Relaxed structures from a DFT study of the 180° domain wall on (11-20) in R3c LiNb0.250Ta0.750O3

They can include metastable forms and reference structures, such as a clean host or a free molecule. Learned potentials proposed many of the starting structures, and made any amorphous part.

The alloy with the wall at one place (44 Li, 11 Nb, 132 O and 33 Ta atoms), relaxed in r2SCAN+rVV10:
220
Lattice="9.1879 2.9539 0 -9.1879 5.9077 0 4.5965 1.4754 28.1406" pbc="T T T"
O -1.543 2.265 0.308
O 3.046 4.873 0.334
O -6.139 5.218 0.306
O -1.544 7.829 0.344
O 3.144 2.04 0.643
O -1.454 4.998 0.644
Ta 1.842 0.609 1.292
Nb -2.783 3.569 1.258
Li 0.201 3.574 1.31
Ta 4.135 3.569 1.27
Li 7.094 3.593 1.306
Li -4.386 6.533 1.311
Ta -0.441 6.51 1.281
Li 2.51 6.534 1.304
O 5.441 4.994 1.934
O 0.842 7.948 1.938
O 5.431 2.29 2.213
O 0.835 5.239 2.22
O 0.856 1.935 2.269
O -3.742 4.884 2.264
O -1.438 3.402 2.839
O -6.032 6.342 2.833
O 3.155 3.76 2.932
O -1.441 6.718 2.936
O 7.742 3.513 3.187
O 3.151 6.459 3.187
Nb -0.512 2.078 3.826
Li 2.492 2.078 3.84
Li -2.089 5.034 3.832
Li 4.803 5.013 3.848
Ta -2.782 7.962 3.844
Li 0.202 7.968 3.838
Ta -5.079 5.008 3.855
Ta 1.824 5.006 3.856
O 0.868 3.498 4.502
O -3.738 6.453 4.494
O 0.868 0.78 4.745
O -3.725 3.749 4.746
O 5.47 3.398 4.846
O 0.869 6.351 4.85
O 3.165 4.881 5.408
O -1.431 7.837 5.406
O -1.429 2.272 5.481
O -6.021 5.22 5.487
O 3.165 2.025 5.739
O -1.434 4.979 5.742
Nb 1.777 0.6 6.387
Li 0.195 3.542 6.392
Ta 4.11 3.538 6.398
Li 7.079 3.548 6.395
Ta -2.783 3.55 6.41
Li -4.429 6.505 6.4
Ta -0.486 6.501 6.386
Li 2.506 6.507 6.403
O 5.462 4.981 7.048
O 0.866 7.934 7.055
O 5.458 2.269 7.315
O 0.861 5.221 7.314
O 0.864 1.926 7.386
O -3.728 4.879 7.39
O -1.429 3.396 7.955
O 3.17 3.746 8.044
O -6.021 6.361 7.959
O -1.427 6.702 8.043
O 7.755 3.498 8.301
O 3.165 6.458 8.299
Li 2.506 2.073 8.945
Ta -5.096 5.035 8.943
Li 4.763 5.014 8.949
Ta -0.492 2.06 8.968
Ta 6.41 2.061 8.958
Li -2.086 5.026 8.959
Nb 1.792 5.022 8.956
Li 0.204 7.979 8.961
O 0.864 3.502 9.607
O -3.724 6.446 9.608
O 10.056 3.752 9.859
O 5.46 6.693 9.859
O 5.464 3.393 9.958
O 0.869 6.352 9.952
O 3.172 4.876 10.522
O -1.429 7.825 10.518
O 7.758 5.218 10.601
O 3.158 8.174 10.596
O 3.164 2.023 10.855
O -1.422 4.977 10.857
Ta 4.107 3.542 11.505
Li 7.087 3.548 11.507
Ta 11.002 3.546 11.518
Li 0.175 3.551 11.526
Li -4.399 6.508 11.513
Ta -0.487 6.495 11.521
Li 2.501 6.496 11.506
Nb 6.372 6.507 11.5
O 5.461 4.984 12.17
O 0.856 7.936 12.164
O 5.459 2.279 12.433
O 0.862 5.233 12.43
O 0.872 1.926 12.498
O -3.725 4.883 12.496
O -1.418 3.4 13.072
O -6.022 6.347 13.061
O 3.159 3.747 13.161
O -1.444 6.697 13.165
O 7.751 3.501 13.413
O 3.158 6.454 13.409
Li 2.474 2.052 14.076
Li -2.102 5.007 14.066
Ta 1.824 5.006 14.072
Li 4.81 5.036 14.078
Nb 8.683 5.021 14.054
Ta -2.78 7.963 14.078
Li 0.227 7.996 14.078
Ta 4.104 7.966 14.077
O 0.862 3.509 14.724
O -3.748 6.462 14.723
O 10.057 3.757 14.981
O 5.457 6.715 14.969
O 5.454 3.398 15.078
O 0.857 6.349 15.077
O 3.15 4.893 15.639
O -1.446 7.842 15.636
O 7.731 5.239 15.698
O 3.138 8.188 15.696
O 3.146 2.041 15.972
O -1.454 4.989 15.969
Li 0.208 3.58 16.593
Ta 4.136 3.556 16.623
Li 7.114 3.574 16.598
Nb 11.005 3.573 16.643
Li -4.435 6.537 16.609
Ta -0.451 6.505 16.617
Li 2.53 6.538 16.601
Ta 6.434 6.522 16.637
O 5.435 5 17.264
O 0.836 7.953 17.269
O 5.342 2.266 17.604
O 9.927 4.885 17.574
O 0.741 5.216 17.603
O 5.342 7.835 17.562
O 3.063 3.719 18.244
O 7.651 6.329 18.218
O -1.53 6.672 18.238
O 3.062 9.28 18.21
O 7.567 3.596 18.55
O 2.959 6.549 18.55
Li 3.601 2.052 19.208
Li -0.98 5.017 19.206
Ta 1.967 5.027 19.18
Li 5.871 5.013 19.22
Ta 8.852 5.036 19.197
Ta -2.624 7.977 19.174
Li 1.319 7.965 19.217
Nb 4.283 7.982 19.189
O 0.67 3.597 19.846
O -3.916 6.548 19.843
O 5.275 3.346 20.121
O 0.677 6.3 20.125
O 9.852 3.707 20.182
O 5.247 6.658 20.169
O 7.547 5.196 20.745
O 2.952 8.15 20.747
O 2.96 4.83 20.836
O -1.632 7.784 20.835
O 2.96 2.124 21.093
O -1.636 5.078 21.089
Li 8.187 3.559 21.75
Li 3.627 6.514 21.732
Ta 1.998 9.48 21.736
Li 1.317 3.58 21.75
Ta 4.289 3.584 21.75
Li -3.284 6.525 21.753
Ta -0.306 6.542 21.759
Nb 6.61 6.537 21.764
O 5.25 5.084 22.406
O 0.661 8.044 22.411
O 5.238 2.231 22.744
O 9.84 4.843 22.661
O 5.241 7.797 22.654
O 0.643 5.188 22.75
O 2.939 3.706 23.302
O -1.651 6.665 23.301
O 7.543 6.327 23.392
O 2.949 9.271 23.395
O 7.546 3.612 23.641
O 2.96 6.562 23.644
Li 3.613 2.1 24.298
Li 5.914 5.032 24.307
Nb 8.914 5.038 24.317
Li -0.979 5.057 24.304
Ta 1.997 5.057 24.288
Ta -2.611 8.017 24.287
Li 1.316 7.987 24.311
Ta 4.29 8.013 24.303
O 0.662 3.597 24.957
O -3.928 6.556 24.957
O 5.255 3.353 25.21
O 0.664 6.306 25.215
O 9.854 3.712 25.31
O 5.254 6.675 25.306
O 2.971 4.818 25.927
O 7.553 5.178 25.871
O -1.621 7.786 25.924
O 2.962 8.132 25.872
O 12.161 5.069 26.207
O 7.56 8.027 26.2
Li 1.322 3.527 26.833
Li 8.166 3.538 26.83
Li -3.271 6.488 26.837
Li 3.585 6.481 26.831
Ta 4.269 3.546 26.875
Nb -0.335 6.519 26.86
Ta 6.563 6.511 26.85
Ta 1.987 9.461 26.879
O 5.266 5.073 27.497
O 0.681 8.021 27.5
O 5.371 2.24 27.805
O 9.961 4.846 27.835
O 0.763 5.181 27.793
O 5.367 7.805 27.84
